Relaxed structures from a DFT study of AlMe3 adsorbed on GaN(0001), with three Cl for every four top Ga atoms

They can include metastable forms and reference structures, such as a clean host or a free molecule. Learned potentials proposed many of the starting structures, and made any amorphous part.

A slab (AlC3Cl9Ga48H18N48), relaxed in r2SCAN+rVV10 with the first 57 atoms held:
127
Lattice="11.0056 0 0 -5.5028 9.5311 0 0 0 33" pbc="T T F"
H 1.829 0.009 5
H -0.906 1.589 5
H 1.829 3.167 5
H 7.332 3.187 5
H 4.597 4.766 5
H 7.332 6.345 5
H 1.829 6.364 5
H -0.906 7.943 5
H 1.829 9.522 5
N 7.339 0.003 6.02
N 4.586 1.589 5.954
N 10.085 1.589 6.02
N 1.836 3.18 6.02
N 7.339 3.174 6.02
N -0.917 4.766 5.954
N 4.582 4.766 6.02
N -3.667 6.357 6.02
N 1.836 6.351 6.02
N -0.921 7.943 6.02
N 4.586 7.943 5.954
N -3.667 9.528 6.02
Ga 3.708 0.068 6.603
Ga 0.917 1.589 6.639
Ga 6.341 1.589 6.603
Ga 3.708 3.109 6.603
Ga -1.795 3.245 6.603
Ga 0.838 4.766 6.603
Ga 6.42 4.766 6.639
Ga -1.795 6.286 6.603
Ga 3.708 6.422 6.603
Ga 0.917 7.943 6.639
Ga 6.341 7.943 6.603
Ga 3.708 9.463 6.603
N 3.668 0 8.56
N 9.171 0 8.56
N 0.917 1.589 8.56
N 6.42 1.589 8.56
N -1.834 3.177 8.56
N 3.668 3.177 8.56
N 0.917 4.766 8.56
N 6.42 4.766 8.56
N -1.834 6.354 8.56
N 3.668 6.354 8.56
N -4.586 7.943 8.56
N 0.917 7.943 8.56
Ga 1.834 0 9.198
Ga 7.337 0 9.198
Ga -0.917 1.589 9.198
Ga 4.586 1.589 9.198
Ga 1.834 3.177 9.198
Ga 7.337 3.177 9.198
Ga -0.917 4.766 9.198
Ga 4.586 4.766 9.198
Ga -3.668 6.354 9.198
Ga 1.834 6.354 9.198
Ga -0.917 7.943 9.198
Ga 4.586 7.943 9.198
N 7.331 0.005 11.124
N -0.902 1.606 11.132
N 7.341 3.177 11.148
N 4.596 4.745 11.133
N 1.828 6.35 11.134
N -0.937 7.939 11.131
N 4.594 7.942 11.127
N 1.829 0.002 11.151
N 4.588 1.585 11.154
N 1.834 3.184 11.159
N -0.911 4.771 11.154
N 7.33 6.351 11.151
Ga 9.179 0.014 11.715
Ga 3.68 6.339 11.724
Ga 0.896 7.946 11.729
Ga 0.924 1.591 11.81
Ga 6.422 1.592 11.803
Ga -1.83 3.188 11.809
Ga 3.672 3.169 11.813
Ga 0.912 4.769 11.818
Ga 6.423 4.76 11.815
Ga -1.842 6.348 11.816
Ga -4.585 7.942 11.807
Ga -1.838 9.529 11.81
N 9.181 0.02 13.635
N 3.688 6.334 13.647
N -1.819 3.189 13.743
N 0.886 7.95 13.651
N -1.844 9.519 13.747
N 0.927 1.605 13.759
N 6.444 1.558 13.768
N 3.673 3.163 13.769
N 6.416 4.745 13.753
N 0.934 4.808 13.814
N -1.856 6.35 13.755
N 6.378 7.946 13.777
Ga 1.878 6.43 14.247
Ga 4.522 7.949 14.26
Ga 1.866 9.482 14.259
Ga 1.831 0.001 14.449
Ga 4.593 1.559 14.44
Ga 10.085 1.591 14.359
Ga 1.841 3.189 14.388
Ga 7.354 3.169 14.434
Ga 4.593 4.758 14.403
Ga 7.315 6.344 14.438
Ga -0.936 7.935 14.393
Ga -0.95 4.782 14.502
Cl 2.76 7.98 16.057
Cl 9.942 1.178 16.478
C -0.811 4.699 16.484
Cl 4.293 5.124 16.506
Cl -0.477 7.791 16.507
Cl 4.72 1.536 16.57
Cl 7.412 3.142 16.577
H 0.122 5.26 16.609
Cl 7.267 6.368 16.58
Cl -3.618 9.455 16.58
Cl 1.844 3.108 16.674
H -0.82 3.618 16.663
H -1.647 5.209 16.952
H 1.911 6.265 18.143
Al 0.46 4.13 18.256
C 1.395 5.691 18.914
H -1.465 2.665 19.098
H 0.065 1.816 19.252
C -0.411 2.795 19.353
H 0.706 6.373 19.423
H 2.147 5.388 19.648
H -0.353 3.087 20.405

A slab (AlC3Cl9Ga48H18N48), relaxed in r2SCAN+rVV10 with the first 57 atoms held:
127
Lattice="11.0056 0 0 -5.5028 9.5311 0 0 0 33" pbc="T T F"
H 1.829 0.009 5
H -0.906 1.589 5
H 1.829 3.167 5
H 7.332 3.187 5
H 4.597 4.766 5
H 7.332 6.345 5
H 1.829 6.364 5
H -0.906 7.943 5
H 1.829 9.522 5
N 7.339 0.003 6.02
N 4.586 1.589 5.954
N 10.085 1.589 6.02
N 1.836 3.18 6.02
N 7.339 3.174 6.02
N -0.917 4.766 5.954
N 4.582 4.766 6.02
N -3.667 6.357 6.02
N 1.836 6.351 6.02
N -0.921 7.943 6.02
N 4.586 7.943 5.954
N -3.667 9.528 6.02
Ga 3.708 0.068 6.603
Ga 0.917 1.589 6.639
Ga 6.341 1.589 6.603
Ga 3.708 3.109 6.603
Ga -1.795 3.245 6.603
Ga 0.838 4.766 6.603
Ga 6.42 4.766 6.639
Ga -1.795 6.286 6.603
Ga 3.708 6.422 6.603
Ga 0.917 7.943 6.639
Ga 6.341 7.943 6.603
Ga 3.708 9.463 6.603
N 3.668 0 8.56
N 9.171 0 8.56
N 0.917 1.589 8.56
N 6.42 1.589 8.56
N -1.834 3.177 8.56
N 3.668 3.177 8.56
N 0.917 4.766 8.56
N 6.42 4.766 8.56
N -1.834 6.354 8.56
N 3.668 6.354 8.56
N -4.586 7.943 8.56
N 0.917 7.943 8.56
Ga 1.834 0 9.198
Ga 7.337 0 9.198
Ga -0.917 1.589 9.198
Ga 4.586 1.589 9.198
Ga 1.834 3.177 9.198
Ga 7.337 3.177 9.198
Ga -0.917 4.766 9.198
Ga 4.586 4.766 9.198
Ga -3.668 6.354 9.198
Ga 1.834 6.354 9.198
Ga -0.917 7.943 9.198
Ga 4.586 7.943 9.198
N 1.832 0.006 11.143
N 7.327 0.007 11.129
N -0.908 1.608 11.134
N 4.597 4.745 11.133
N 1.828 6.351 11.131
N -0.936 7.939 11.131
N 4.591 7.939 11.123
N 4.594 1.584 11.159
N 1.834 3.187 11.152
N 7.341 3.174 11.157
N -0.912 4.768 11.152
N 7.33 6.348 11.154
Ga 9.177 0.01 11.713
Ga 3.677 6.336 11.725
Ga 0.896 7.944 11.735
Ga 0.924 1.596 11.805
Ga 6.423 1.591 11.817
Ga -1.829 3.191 11.818
Ga 3.667 3.168 11.814
Ga 0.912 4.77 11.821
Ga 6.42 4.756 11.814
Ga -1.837 6.346 11.813
Ga -4.585 7.949 11.789
Ga -1.839 9.53 11.809
N 9.181 0.008 13.632
N 3.688 6.326 13.649
N 0.922 1.607 13.738
N -1.848 6.348 13.749
N 0.886 7.95 13.656
N 6.38 7.956 13.749
N -1.847 9.522 13.747
N 6.457 1.564 13.813
N -1.816 3.197 13.772
N 3.673 3.16 13.755
N 6.417 4.736 13.766
N 0.932 4.813 13.795
Ga 4.529 7.937 14.241
Ga -0.906 1.582 14.346
Ga 1.874 6.419 14.269
Ga 1.875 9.467 14.275
Ga 1.823 0.014 14.44
Ga 4.575 1.567 14.443
Ga 1.842 3.186 14.437
Ga 7.369 3.178 14.419
Ga 4.578 4.748 14.41
Ga 7.319 6.36 14.383
Ga -0.937 7.938 14.389
Ga -0.906 4.797 14.526
Cl 2.724 7.914 16.065
Cl 9.768 1.168 16.443
C -0.983 4.704 16.52
Cl 4.31 5.077 16.519
Cl 7.182 6.46 16.518
Cl -0.54 7.794 16.513
Cl 1.781 0.009 16.572
Cl 4.676 1.538 16.576
Cl 1.682 3.253 16.579
Cl 7.274 3.189 16.722
H -0.974 3.617 16.667
H -1.899 5.28 16.702
H -0.115 5.166 16.973
Al -2.179 4.003 18.329
H -0.272 2.327 18.86
H -2.578 6.427 19.106
H 6.941 5.503 19.22
H 9.172 1.659 19.301
C -1.249 2.583 19.271
C -2.982 5.442 19.352
H -1.109 2.912 20.305
H -2.785 5.254 20.411

A slab (AlC3Cl9Ga48H18N48), relaxed in r2SCAN+rVV10 with the first 57 atoms held:
127
Lattice="11.0056 0 0 -5.5028 9.5311 0 0 0 33" pbc="T T F"
H 1.829 0.009 5
H -0.906 1.589 5
H 1.829 3.167 5
H 7.332 3.187 5
H 4.597 4.766 5
H 7.332 6.345 5
H 1.829 6.364 5
H -0.906 7.943 5
H 1.829 9.522 5
N 7.339 0.003 6.02
N 4.586 1.589 5.954
N 10.085 1.589 6.02
N 1.836 3.18 6.02
N 7.339 3.174 6.02
N -0.917 4.766 5.954
N 4.582 4.766 6.02
N -3.667 6.357 6.02
N 1.836 6.351 6.02
N -0.921 7.943 6.02
N 4.586 7.943 5.954
N -3.667 9.528 6.02
Ga 3.708 0.068 6.603
Ga 0.917 1.589 6.639
Ga 6.341 1.589 6.603
Ga 3.708 3.109 6.603
Ga -1.795 3.245 6.603
Ga 0.838 4.766 6.603
Ga 6.42 4.766 6.639
Ga -1.795 6.286 6.603
Ga 3.708 6.422 6.603
Ga 0.917 7.943 6.639
Ga 6.341 7.943 6.603
Ga 3.708 9.463 6.603
N 3.668 0 8.56
N 9.171 0 8.56
N 0.917 1.589 8.56
N 6.42 1.589 8.56
N -1.834 3.177 8.56
N 3.668 3.177 8.56
N 0.917 4.766 8.56
N 6.42 4.766 8.56
N -1.834 6.354 8.56
N 3.668 6.354 8.56
N -4.586 7.943 8.56
N 0.917 7.943 8.56
Ga 1.834 0 9.198
Ga 7.337 0 9.198
Ga -0.917 1.589 9.198
Ga 4.586 1.589 9.198
Ga 1.834 3.177 9.198
Ga 7.337 3.177 9.198
Ga -0.917 4.766 9.198
Ga 4.586 4.766 9.198
Ga -3.668 6.354 9.198
Ga 1.834 6.354 9.198
Ga -0.917 7.943 9.198
Ga 4.586 7.943 9.198
N 1.843 0.001 11.144
N 7.311 0.017 11.129
N 4.574 1.579 11.143
N 10.085 1.581 11.146
N 1.828 3.184 11.143
N 7.363 3.197 11.149
N 4.591 4.733 11.147
N -0.904 4.761 11.145
N 1.862 6.367 11.128
N 7.305 6.366 11.146
N -0.918 7.912 11.127
N 4.582 7.957 11.143
Ga 9.137 0.001 11.782
Ga 0.918 1.588 11.778
Ga 6.408 1.624 11.774
Ga -1.804 3.178 11.82
Ga 3.653 3.151 11.817
Ga 0.935 4.795 11.78
Ga 6.42 4.766 11.814
Ga -1.862 6.328 11.771
Ga 3.706 6.345 11.773
Ga 0.918 7.941 11.753
Ga 6.404 7.969 11.817
Ga -1.818 9.5 11.779
N 9.063 0.015 13.727
N 0.919 1.588 13.704
N 6.385 1.672 13.706
N 0.983 4.852 13.726
N -1.895 6.288 13.698
N 3.759 6.337 13.701
N 0.919 7.94 13.679
N -1.792 9.429 13.724
N 3.627 3.108 13.785
N -1.756 3.179 13.797
N 6.421 4.767 13.765
N 6.378 8.012 13.786
Ga 7.223 0.038 14.337
Ga 1.929 6.432 14.338
Ga -0.894 7.822 14.333
Ga 1.869 0.042 14.394
Ga 4.559 1.501 14.447
Ga 10.112 1.534 14.393
Ga 1.779 3.186 14.391
Ga 7.375 3.203 14.392
Ga 4.586 4.714 14.401
Ga -0.831 4.8 14.442
Ga 7.291 6.382 14.405
Ga 4.52 8.003 14.448
Cl 6.034 0.327 16.263
Cl 10.488 0.281 16.282
Cl 2.792 0.975 16.284
Cl 0.538 3.482 16.293
Cl -0.542 6.592 16.251
Cl 2.814 7.328 16.262
Cl 7.84 3.228 16.534
Cl 4.417 4.31 16.527
Cl 7.06 6.745 16.53
H 4.581 2.179 18.439
H 8.476 0.64 18.771
H 9.486 2.052 19.099
H 6.265 5.134 19.142
H 5.243 0.717 19.174
C 5.204 1.807 19.257
Al 6.968 2.662 19.303
H 8.016 5.03 19.339
C 8.569 1.535 19.395
C 7.065 4.585 19.647
H 4.658 2.043 20.177
H 8.726 1.179 20.42
H 6.954 4.786 20.719

A slab (AlC3Cl9Ga48H18N48), relaxed in r2SCAN+rVV10 with the first 57 atoms held:
127
Lattice="11.0056 0 0 -5.5028 9.5311 0 0 0 33" pbc="T T F"
H 1.829 0.009 5
H -0.906 1.589 5
H 1.829 3.167 5
H 7.332 3.187 5
H 4.597 4.766 5
H 7.332 6.345 5
H 1.829 6.364 5
H -0.906 7.943 5
H 1.829 9.522 5
N 7.339 0.003 6.02
N 4.586 1.589 5.954
N 10.085 1.589 6.02
N 1.836 3.18 6.02
N 7.339 3.174 6.02
N -0.917 4.766 5.954
N 4.582 4.766 6.02
N -3.667 6.357 6.02
N 1.836 6.351 6.02
N -0.921 7.943 6.02
N 4.586 7.943 5.954
N -3.667 9.528 6.02
Ga 3.708 0.068 6.603
Ga 0.917 1.589 6.639
Ga 6.341 1.589 6.603
Ga 3.708 3.109 6.603
Ga -1.795 3.245 6.603
Ga 0.838 4.766 6.603
Ga 6.42 4.766 6.639
Ga -1.795 6.286 6.603
Ga 3.708 6.422 6.603
Ga 0.917 7.943 6.639
Ga 6.341 7.943 6.603
Ga 3.708 9.463 6.603
N 3.668 0 8.56
N 9.171 0 8.56
N 0.917 1.589 8.56
N 6.42 1.589 8.56
N -1.834 3.177 8.56
N 3.668 3.177 8.56
N 0.917 4.766 8.56
N 6.42 4.766 8.56
N -1.834 6.354 8.56
N 3.668 6.354 8.56
N -4.586 7.943 8.56
N 0.917 7.943 8.56
Ga 1.834 0 9.198
Ga 7.337 0 9.198
Ga -0.917 1.589 9.198
Ga 4.586 1.589 9.198
Ga 1.834 3.177 9.198
Ga 7.337 3.177 9.198
Ga -0.917 4.766 9.198
Ga 4.586 4.766 9.198
Ga -3.668 6.354 9.198
Ga 1.834 6.354 9.198
Ga -0.917 7.943 9.198
Ga 4.586 7.943 9.198
N 1.85 0.011 11.125
N 7.299 0.011 11.145
N 4.58 1.595 11.145
N 10.088 1.57 11.127
N 1.819 3.188 11.127
N -0.917 4.755 11.146
N 1.867 6.379 11.139
N 7.334 6.353 11.148
N -0.91 7.902 11.143
N 4.594 7.943 11.147
N 7.338 3.178 11.151
N 4.585 4.769 11.153
Ga 0.918 1.591 11.756
Ga 6.401 1.609 11.822
Ga 3.647 3.183 11.775
Ga 9.18 3.154 11.78
Ga 0.932 4.805 11.762
Ga 6.418 4.766 11.809
Ga -1.845 6.323 11.818
Ga 3.69 6.364 11.843
Ga 0.92 7.933 11.823
Ga -4.569 7.962 11.775
Ga -1.81 9.505 11.752
Ga 3.636 9.521 11.755
N 0.917 1.593 13.692
N 9.201 3.101 13.729
N 3.595 3.189 13.721
N 0.95 4.848 13.679
N 6.423 4.763 13.742
N -4.525 8.011 13.718
N -1.784 9.472 13.674
N 3.593 9.513 13.677
N 6.354 1.643 13.807
N -1.855 6.263 13.798
N 3.745 6.39 13.824
N 0.916 7.93 13.759
Ga 1.905 0.063 14.34
Ga 10.101 1.498 14.342
Ga 1.752 3.216 14.325
Ga -0.863 4.676 14.344
Ga 7.277 0.011 14.4
Ga 4.483 1.593 14.352
Ga 7.358 3.202 14.432
Ga 4.602 4.742 14.419
Ga 7.303 6.358 14.433
Ga -0.908 7.88 14.4
Ga 4.657 8.025 14.354
Ga 1.874 6.39 14.544
Cl 10.538 0.134 16.201
Cl 2.913 1.155 16.196
Cl 0.313 3.574 16.213
Cl 6.515 6.714 16.442
Cl 7.111 0.205 16.547
Cl 7.968 3.602 16.484
Cl 4.583 4.005 16.478
C 2.101 6.391 16.495
Cl -1.158 7.606 16.536
H 2.893 7.109 16.732
H 2.406 5.4 16.826
H 1.175 6.702 16.975
H 2.061 3.954 18.951
H 0.694 8.299 19.103
Cl 4.21 7.672 19.17
H 3.763 4.239 19.339
Al 2.467 6.459 19.342
H -0.076 6.749 19.467
C 2.742 4.55 19.566
C 0.793 7.378 19.68
H 2.539 4.271 20.605
H 0.731 7.657 20.737

A slab (AlC3Cl9Ga48H18N48), relaxed in r2SCAN+rVV10 with the first 57 atoms held:
127
Lattice="11.0056 0 0 -5.5028 9.5311 0 0 0 33" pbc="T T F"
H 1.829 0.009 5
H -0.906 1.589 5
H 1.829 3.167 5
H 7.332 3.187 5
H 4.597 4.766 5
H 7.332 6.345 5
H 1.829 6.364 5
H -0.906 7.943 5
H 1.829 9.522 5
N 7.339 0.003 6.02
N 4.586 1.589 5.954
N 10.085 1.589 6.02
N 1.836 3.18 6.02
N 7.339 3.174 6.02
N -0.917 4.766 5.954
N 4.582 4.766 6.02
N -3.667 6.357 6.02
N 1.836 6.351 6.02
N -0.921 7.943 6.02
N 4.586 7.943 5.954
N -3.667 9.528 6.02
Ga 3.708 0.068 6.603
Ga 0.917 1.589 6.639
Ga 6.341 1.589 6.603
Ga 3.708 3.109 6.603
Ga -1.795 3.245 6.603
Ga 0.838 4.766 6.603
Ga 6.42 4.766 6.639
Ga -1.795 6.286 6.603
Ga 3.708 6.422 6.603
Ga 0.917 7.943 6.639
Ga 6.341 7.943 6.603
Ga 3.708 9.463 6.603
N 3.668 0 8.56
N 9.171 0 8.56
N 0.917 1.589 8.56
N 6.42 1.589 8.56
N -1.834 3.177 8.56
N 3.668 3.177 8.56
N 0.917 4.766 8.56
N 6.42 4.766 8.56
N -1.834 6.354 8.56
N 3.668 6.354 8.56
N -4.586 7.943 8.56
N 0.917 7.943 8.56
Ga 1.834 0 9.198
Ga 7.337 0 9.198
Ga -0.917 1.589 9.198
Ga 4.586 1.589 9.198
Ga 1.834 3.177 9.198
Ga 7.337 3.177 9.198
Ga -0.917 4.766 9.198
Ga 4.586 4.766 9.198
Ga -3.668 6.354 9.198
Ga 1.834 6.354 9.198
Ga -0.917 7.943 9.198
Ga 4.586 7.943 9.198
N 1.861 0.016 11.125
N 4.585 1.601 11.145
N 10.086 1.558 11.129
N 1.81 3.196 11.125
N 7.344 3.177 11.148
N -0.927 4.755 11.142
N 4.58 4.761 11.146
N -3.673 6.361 11.143
N 1.861 6.378 11.142
N -0.91 7.907 11.147
N 4.598 7.935 11.148
N 7.306 0.01 11.155
Ga 0.918 1.593 11.75
Ga 6.405 1.612 11.823
Ga -1.817 3.148 11.778
Ga 3.635 3.179 11.774
Ga 0.912 4.81 11.775
Ga 6.418 4.769 11.777
Ga -1.848 6.327 11.815
Ga 3.686 6.355 11.837
Ga 0.919 7.933 11.829
Ga -4.566 7.972 11.773
Ga -1.798 9.517 11.765
Ga 3.644 9.503 11.773
N 0.919 1.596 13.677
N 9.212 3.078 13.725
N 3.566 3.189 13.719
N 6.422 4.769 13.704
N 0.895 4.858 13.69
N -4.51 8.033 13.717
N -1.752 9.508 13.691
N 3.617 9.461 13.711
N 6.378 1.655 13.815
N -1.874 6.28 13.787
N 3.739 6.354 13.805
N 0.915 7.935 13.775
Ga 1.925 0.086 14.327
Ga 10.114 1.477 14.341
Ga 1.72 3.231 14.32
Ga 7.294 0.01 14.375
Ga 4.501 1.639 14.426
Ga 7.376 3.23 14.392
Ga -0.918 4.678 14.415
Ga 4.605 4.716 14.377
Ga 7.283 6.364 14.399
Ga -0.918 7.888 14.395
Ga 4.682 7.955 14.415
Ga 1.864 6.373 14.55
Cl 2.836 1.04 16.235
Cl 10.459 0.359 16.275
Cl 0.499 3.579 16.26
Cl 4.92 3.571 16.318
Cl 8.229 4.151 16.294
Cl 5.995 6.742 16.283
C 2.194 6.396 16.472
Cl -1.202 7.54 16.528
Cl 7.014 0.355 16.551
H 2.823 7.254 16.726
H 2.735 5.502 16.788
H 1.283 6.472 17.063
H 9.228 2.132 18.617
H 7.588 2.619 19.063
Cl 3.9 8.159 19.112
Al 7.825 0.068 19.186
H 5.265 0.021 19.337
C 8.396 1.92 19.293
H 0.402 7.909 19.25
C 0.576 8.902 19.669
H 8.744 2.151 20.305
H 0.492 8.81 20.757

A slab (Cl9Ga48H9N48), relaxed in r2SCAN+rVV10 with the first 57 atoms held:
114
Lattice="11.0056 0 0 -5.5028 9.5311 0 0 0 29" pbc="T T F"
H 1.829 0.009 5
H -0.906 1.589 5
H 1.829 3.167 5
H 7.332 3.187 5
H 4.597 4.766 5
H 7.332 6.345 5
H 1.829 6.364 5
H -0.906 7.943 5
H 1.829 9.522 5
N 7.339 0.003 6.02
N 4.586 1.589 5.954
N 10.085 1.589 6.02
N 1.836 3.18 6.02
N 7.339 3.174 6.02
N -0.917 4.766 5.954
N 4.582 4.766 6.02
N -3.667 6.357 6.02
N 1.836 6.351 6.02
N -0.921 7.943 6.02
N 4.586 7.943 5.954
N -3.667 9.528 6.02
Ga 3.708 0.068 6.603
Ga 0.917 1.589 6.639
Ga 6.341 1.589 6.603
Ga 3.708 3.109 6.603
Ga -1.795 3.245 6.603
Ga 0.838 4.766 6.603
Ga 6.42 4.766 6.639
Ga -1.795 6.286 6.603
Ga 3.708 6.422 6.603
Ga 0.917 7.943 6.639
Ga 6.341 7.943 6.603
Ga 3.708 9.463 6.603
N 3.668 0 8.56
N 9.171 0 8.56
N 0.917 1.589 8.56
N 6.42 1.589 8.56
N -1.834 3.177 8.56
N 3.668 3.177 8.56
N 0.917 4.766 8.56
N 6.42 4.766 8.56
N -1.834 6.354 8.56
N 3.668 6.354 8.56
N -4.586 7.943 8.56
N 0.917 7.943 8.56
Ga 1.834 0 9.198
Ga 7.337 0 9.198
Ga -0.917 1.589 9.198
Ga 4.586 1.589 9.198
Ga 1.834 3.177 9.198
Ga 7.337 3.177 9.198
Ga -0.917 4.766 9.198
Ga 4.586 4.766 9.198
Ga -3.668 6.354 9.198
Ga 1.834 6.354 9.198
Ga -0.917 7.943 9.198
Ga 4.586 7.943 9.198
N 1.844 0.002 11.144
N 7.312 0.017 11.129
N 4.577 1.579 11.143
N 10.085 1.58 11.144
N 1.829 3.185 11.145
N 7.364 3.199 11.147
N 4.591 4.732 11.148
N -0.903 4.762 11.144
N 1.863 6.368 11.129
N 7.306 6.366 11.147
N -0.919 7.912 11.129
N 4.583 7.956 11.143
Ga 9.137 0 11.779
Ga 0.917 1.589 11.778
Ga 6.412 1.626 11.773
Ga -1.804 3.178 11.817
Ga 3.655 3.15 11.818
Ga 0.935 4.795 11.78
Ga 6.42 4.766 11.817
Ga -1.862 6.327 11.774
Ga 3.706 6.343 11.774
Ga 0.917 7.943 11.754
Ga -4.601 7.969 11.817
Ga -1.817 9.502 11.78
N 9.064 0.013 13.725
N 0.918 1.589 13.706
N 6.396 1.676 13.701
N 0.984 4.853 13.727
N -1.896 6.287 13.704
N 3.758 6.335 13.704
N 0.917 7.943 13.682
N -1.79 9.432 13.726
N 3.631 3.104 13.788
N -1.752 3.179 13.787
N 6.42 4.765 13.767
N -4.627 8.014 13.787
Ga 7.224 0.041 14.335
Ga 1.927 6.433 14.336
Ga -0.896 7.824 14.336
Ga 1.87 0.043 14.391
Ga 4.572 1.501 14.442
Ga 10.109 1.537 14.39
Ga 1.781 3.186 14.392
Ga 7.385 3.206 14.406
Ga 4.587 4.711 14.407
Ga -0.832 4.794 14.443
Ga 7.289 6.38 14.406
Ga 4.52 8.001 14.442
Cl 10.454 0.305 16.292
Cl 5.99 0.355 16.255
Cl 2.752 0.96 16.294
Cl 0.531 3.498 16.291
Cl -0.556 6.614 16.261
Cl 2.798 7.344 16.258
Cl 7.827 3.243 16.532
Cl 4.379 4.308 16.532
Cl 7.021 6.749 16.53
